Relaxed crystal structures

Cs3Bi2Cl6F3 (P-3m1), relaxed in HSE06:
{"group": "P-3m1", "cell": {"a": 7.36, "c": 9.153}, "sites": [["Cs", "1a", 0, 0, 0], ["Cs", "2d", "1/3", "2/3", 0.3673], ["Bi", "2d", "1/3", "2/3", 0.8739], ["Cl", "6i", 0.1719, 0.8281, 0.6995], ["F", "3e", 0.5, 0, 0]]}

Bi2Si3O9 (P63/m), relaxed in HSE06:
{"group": "P6_3/m", "cell": {"a": 6.874, "c": 9.616}, "sites": [["Bi", "4f", "1/3", "2/3", 0.0181], ["Si", "6h", 0.2776, 0.0642, 0.25], ["O", "6h", 0.0557, 0.8113, 0.25], ["O", "12i", 0.0799, 0.665, 0.6105]]}
